Relaxed surfaces of NbTa2C2 (R-3m)

Miller indices refer to the conventional cell with roughly a = 3.1 Å, c = 22.4 Å. A slab's termination, or an adsorbate's site, needn't be the most stable one. Unless it was free, the lattice is the bulk crystal's, which may come from another functional.

A (0001) slab with H added as an adsorbate (C6HNb3Ta6), relaxed in RPBE with the first 9 atoms held:
16
Lattice="0 5.4879 0 -4.7527 2.744 0 0 0 19.9598" pbc="T T F"
Ta 0 0 6.275
Ta -1.584 2.744 6.275
Ta -3.168 5.488 6.275
C -1.584 0.915 7.359
C -3.168 3.659 7.359
C 0 3.659 7.359
Nb -3.168 1.829 8.73
Nb 0 1.829 8.73
Nb -1.584 4.573 8.73
C -4.739 2.736 10.091
C -1.597 2.737 10.091
C -3.168 5.503 10.091
Ta -1.594 0.92 11.212
Ta -3.169 3.648 11.211
Ta -4.744 6.408 11.211
H -3.174 1.833 12.23

A (0001) slab with H added as an adsorbate (C6HNb3Ta6), relaxed in RPBE with the first 9 atoms held:
16
Lattice="0 5.4879 0 -4.7527 2.744 0 0 0 19.9598" pbc="T T F"
Ta 0 0 6.275
Ta -1.584 2.744 6.275
Ta -3.168 5.488 6.275
C -1.584 0.915 7.359
C -3.168 3.659 7.359
C 0 3.659 7.359
Nb -3.168 1.829 8.73
Nb 0 1.829 8.73
Nb -1.584 4.573 8.73
C 0 0 10.03
C -1.584 2.744 10.121
C -3.168 5.488 10.121
Ta -1.557 0.899 11.224
Ta -3.196 3.643 11.224
Ta 0 3.69 11.224
H 0 0 12.39
